Relaxed structures: CaCdPCl

In CaCdPCl, every Ca atom was replaced by Mg or Sr. Each began in the structure of CaCdPCl, and the atoms and the lattice relaxed within its symmetry.

SrCdPCl (Pmm2), relaxed in PBE (VASP):
{"group": "Pmm2", "cell": {"a": 4.781, "b": 5.168, "c": 4.412}, "sites": [["Cd", "1a", 0, 0, 0.5085], ["Cl", "1c", 0.5, 0, 0.9399], ["P", "1b", 0, 0.5, 0.6305], ["Sr", "1d", 0.5, 0.5, 0.1573]]}

SrCdPCl (Pmm2), held on the lattice of CaCdPCl, relaxed in PBE (VASP):
{"group": "Pmm2", "cell": {"a": 4.401, "b": 5.17, "c": 4.275}, "sites": [["Cd", "1a", 0, 0, 0.4992], ["Cl", "1c", 0.5, 0, 0.9584], ["P", "1b", 0, 0.5, 0.6313], ["Sr", "1d", 0.5, 0.5, 0.1473]]}
